Relaxed crystal structures

Zr8Nb7PdC16 (P-1), relaxed in r2SCAN:
{"group": "P-1", "cell": {"a": 7.25, "b": 7.252, "c": 8.585, "alpha": 90.18, "beta": 114.9, "gamma": 107.34}, "sites": [["Zr", "2i", 0.1252, 0.4403, 0.1888], ["Zr", "2i", 0.1261, 0.9295, 0.6873], ["Zr", "2i", 0.3686, 0.3137, 0.5631], ["Zr", "2i", 0.3778, 0.8139, 0.0671], ["Nb", "1a", 0, 0, 0], ["Nb", "2i", 0.2502, 0.3737, 0.8758], ["Nb", "2i", 0.2508, 0.8778, 0.3765], ["Nb", "2i", 0.4963, 0.2509, 0.2492], ["Pd", "1g", 0, 0.5, 0.5], ["C", "2i", 0.0594, 0.7243, 0.0967], ["C", "2i", 0.061, 0.2199, 0.6011], ["C", "2i", 0.1888, 0.1531, 0.279], ["C", "2i", 0.1952, 0.6518, 0.7814], ["C", "2i", 0.309, 0.0979, 0.9714], ["C", "2i", 0.315, 0.6041, 0.473], ["C", "2i", 0.4404, 0.0269, 0.6532], ["C", "2i", 0.4401, 0.5265, 0.1533]]}

LiZr8Nb7C16 (P-1), relaxed in r2SCAN:
{"group": "P-1", "cell": {"a": 7.252, "b": 7.254, "c": 8.589, "alpha": 90.05, "beta": 114.95, "gamma": 107.38}, "sites": [["Li", "1a", 0, 0, 0], ["Zr", "2i", 0.1246, 0.4285, 0.1864], ["Zr", "2i", 0.1252, 0.9401, 0.6887], ["Zr", "2i", 0.3664, 0.8128, 0.0606], ["Zr", "2i", 0.3791, 0.3148, 0.5676], ["Nb", "1g", 0, 0.5, 0.5], ["Nb", "2i", 0.245, 0.8733, 0.3685], ["Nb", "2i", 0.2479, 0.3712, 0.8775], ["Nb", "2i", 0.4918, 0.243, 0.2454], ["C", "2i", 0.0602, 0.2237, 0.5981], ["C", "2i", 0.0606, 0.7147, 0.1041], ["C", "2i", 0.1881, 0.6536, 0.7774], ["C", "2i", 0.2011, 0.1534, 0.2893], ["C", "2i", 0.3078, 0.5979, 0.4718], ["C", "2i", 0.322, 0.1073, 0.973], ["C", "2i", 0.4375, 0.5233, 0.1516], ["C", "2i", 0.4438, 0.0269, 0.6559]]}

Zr8Nb7MoC16 (P-1), relaxed in r2SCAN:
{"group": "P-1", "cell": {"a": 7.248, "b": 7.25, "c": 8.553, "alpha": 75.35, "beta": 65.07, "gamma": 72.32}, "sites": [["Zr", "2i", 0.0637, 0.4378, 0.8117], ["Zr", "2i", 0.1869, 0.3131, 0.4381], ["Zr", "2i", 0.3129, 0.1882, 0.0614], ["Zr", "2i", 0.4382, 0.0628, 0.6862], ["Nb", "1a", 0, 0, 0], ["Nb", "2i", 0.1263, 0.8734, 0.6247], ["Nb", "2i", 0.2513, 0.7481, 0.2515], ["Nb", "2i", 0.3757, 0.625, 0.8727], ["Mo", "1h", 0.5, 0.5, 0.5], ["C", "2i", 0.0386, 0.7234, 0.9022], ["C", "2i", 0.0876, 0.1512, 0.7221], ["C", "2i", 0.1633, 0.5992, 0.5276], ["C", "2i", 0.213, 0.0253, 0.3469], ["C", "2i", 0.2881, 0.4744, 0.1537], ["C", "2i", 0.3369, 0.9007, 0.9722], ["C", "2i", 0.413, 0.3487, 0.7769], ["C", "2i", 0.4631, 0.7751, 0.5973]]}

SrZr8Nb7C16 (P-1), relaxed in r2SCAN:
{"group": "P-1", "cell": {"a": 7.327, "b": 7.327, "c": 8.678, "alpha": 90.12, "beta": 114.94, "gamma": 107.38}, "sites": [["Sr", "1a", 0, 0, 0], ["Zr", "2i", 0.126, 0.9389, 0.6848], ["Zr", "2i", 0.1272, 0.4335, 0.1906], ["Zr", "2i", 0.3704, 0.8101, 0.0628], ["Zr", "2i", 0.379, 0.3152, 0.5681], ["Nb", "1g", 0, 0.5, 0.5], ["Nb", "2i", 0.25, 0.8732, 0.3766], ["Nb", "2i", 0.2517, 0.3772, 0.8743], ["Nb", "2i", 0.4971, 0.7511, 0.7494], ["C", "2i", 0.0601, 0.225, 0.5969], ["C", "2i", 0.0621, 0.7046, 0.1084], ["C", "2i", 0.1887, 0.6526, 0.7764], ["C", "2i", 0.2075, 0.1576, 0.3002], ["C", "2i", 0.3082, 0.5978, 0.4731], ["C", "2i", 0.3328, 0.1113, 0.9715], ["C", "2i", 0.4387, 0.5237, 0.1515], ["C", "2i", 0.4417, 0.0264, 0.6542]]}

Zr8Nb7InC16 (P-1), relaxed in r2SCAN:
{"group": "P-1", "cell": {"a": 7.281, "b": 7.286, "c": 8.623, "alpha": 114.99, "beta": 90.04, "gamma": 107.41}, "sites": [["Zr", "2i", 0.0675, 0.8738, 0.312], ["Zr", "2i", 0.1858, 0.6222, 0.9329], ["Zr", "2i", 0.3127, 0.3702, 0.5628], ["Zr", "2i", 0.439, 0.1252, 0.1871], ["Nb", "1a", 0, 0, 0], ["Nb", "2i", 0.1226, 0.7486, 0.6244], ["Nb", "2i", 0.2508, 0.4975, 0.2493], ["Nb", "2i", 0.3747, 0.2505, 0.8765], ["In", "1f", 0.5, 0, 0.5], ["C", "2i", 0.0248, 0.4391, 0.6519], ["C", "2i", 0.0983, 0.3089, 0.9724], ["C", "2i", 0.152, 0.1891, 0.2776], ["C", "2i", 0.2129, 0.0605, 0.6029], ["C", "2i", 0.2757, 0.9406, 0.9034], ["C", "2i", 0.3453, 0.7997, 0.2096], ["C", "2i", 0.3939, 0.6769, 0.5282], ["C", "2i", 0.4739, 0.5592, 0.8465]]}

ScZr8Nb7C16 (P-1), relaxed in r2SCAN:
{"group": "P-1", "cell": {"a": 7.273, "b": 7.273, "c": 8.594, "alpha": 65.04, "beta": 75.32, "gamma": 72.43}, "sites": [["Sc", "1a", 0, 0, 0], ["Zr", "2i", 0.0616, 0.4379, 0.6876], ["Zr", "2i", 0.188, 0.3096, 0.0623], ["Zr", "2i", 0.3138, 0.1885, 0.4344], ["Zr", "2i", 0.4342, 0.0624, 0.8121], ["Nb", "1h", 0.5, 0.5, 0.5], ["Nb", "2i", 0.1251, 0.875, 0.3741], ["Nb", "2i", 0.2475, 0.7507, 0.7512], ["Nb", "2i", 0.3754, 0.6262, 0.124], ["C", "2i", 0.0264, 0.2125, 0.347], ["C", "2i", 0.1023, 0.6563, 0.0276], ["C", "2i", 0.1524, 0.0885, 0.7161], ["C", "2i", 0.2245, 0.537, 0.4033], ["C", "2i", 0.2811, 0.9598, 0.0999], ["C", "2i", 0.3491, 0.4125, 0.7774], ["C", "2i", 0.4015, 0.8368, 0.4722], ["C", "2i", 0.4744, 0.2873, 0.1523]]}

ScZr8Nb7C16 (P-1), relaxed in PBEsol:
{"group": "P-1", "cell": {"a": 7.214, "b": 7.215, "c": 8.524, "alpha": 65.05, "beta": 75.32, "gamma": 72.42}, "sites": [["Sc", "1a", 0, 0, 0], ["Zr", "2i", 0.0617, 0.4379, 0.6875], ["Zr", "2i", 0.1881, 0.3096, 0.0624], ["Zr", "2i", 0.3137, 0.1885, 0.4345], ["Zr", "2i", 0.4344, 0.0626, 0.812], ["Nb", "1h", 0.5, 0.5, 0.5], ["Nb", "2i", 0.125, 0.8748, 0.3745], ["Nb", "2i", 0.248, 0.7504, 0.7508], ["Nb", "2i", 0.3755, 0.6258, 0.1242], ["C", "2i", 0.0264, 0.2125, 0.3471], ["C", "2i", 0.1021, 0.6567, 0.0277], ["C", "2i", 0.1523, 0.0885, 0.7166], ["C", "2i", 0.2245, 0.537, 0.4032], ["C", "2i", 0.2807, 0.96, 0.0997], ["C", "2i", 0.3491, 0.4125, 0.7775], ["C", "2i", 0.4015, 0.837, 0.4722], ["C", "2i", 0.4742, 0.2874, 0.1523]]}

HfZr8Nb7C16 (P-1), relaxed in r2SCAN:
{"group": "P-1", "cell": {"a": 7.276, "b": 7.276, "c": 8.595, "alpha": 65.05, "beta": 75.34, "gamma": 72.39}, "sites": [["Hf", "1a", 0, 0, 0], ["Zr", "2i", 0.0623, 0.4385, 0.687], ["Zr", "2i", 0.1882, 0.3113, 0.0627], ["Zr", "2i", 0.3131, 0.1881, 0.4357], ["Zr", "2i", 0.4365, 0.0628, 0.8116], ["Nb", "1h", 0.5, 0.5, 0.5], ["Nb", "2i", 0.1248, 0.8746, 0.3756], ["Nb", "2i", 0.2498, 0.7494, 0.7495], ["Nb", "2i", 0.3765, 0.6245, 0.1248], ["C", "2i", 0.0262, 0.2126, 0.3475], ["C", "2i", 0.1005, 0.6586, 0.028], ["C", "2i", 0.1518, 0.0884, 0.7184], ["C", "2i", 0.2247, 0.5368, 0.4034], ["C", "2i", 0.2792, 0.9611, 0.0985], ["C", "2i", 0.3494, 0.4128, 0.7775], ["C", "2i", 0.4013, 0.8372, 0.4723], ["C", "2i", 0.4737, 0.2878, 0.1526]]}

Zr8TiNb7C16 (P-1), relaxed in r2SCAN:
{"group": "P-1", "cell": {"a": 7.249, "b": 7.249, "c": 8.562, "alpha": 65.06, "beta": 75.35, "gamma": 72.39}, "sites": [["Zr", "2i", 0.0618, 0.4368, 0.6884], ["Zr", "2i", 0.1871, 0.3106, 0.0625], ["Zr", "2i", 0.3128, 0.1879, 0.4363], ["Zr", "2i", 0.4352, 0.0622, 0.813], ["Ti", "1a", 0, 0, 0], ["Nb", "1h", 0.5, 0.5, 0.5], ["Nb", "2i", 0.1244, 0.8754, 0.3735], ["Nb", "2i", 0.2484, 0.7506, 0.7509], ["Nb", "2i", 0.3746, 0.6267, 0.1238], ["C", "2i", 0.0262, 0.2126, 0.347], ["C", "2i", 0.099, 0.6649, 0.0272], ["C", "2i", 0.1495, 0.0865, 0.7239], ["C", "2i", 0.2242, 0.5374, 0.4031], ["C", "2i", 0.274, 0.9621, 0.0967], ["C", "2i", 0.3491, 0.4124, 0.7781], ["C", "2i", 0.4013, 0.8375, 0.4719], ["C", "2i", 0.4737, 0.2873, 0.1528]]}
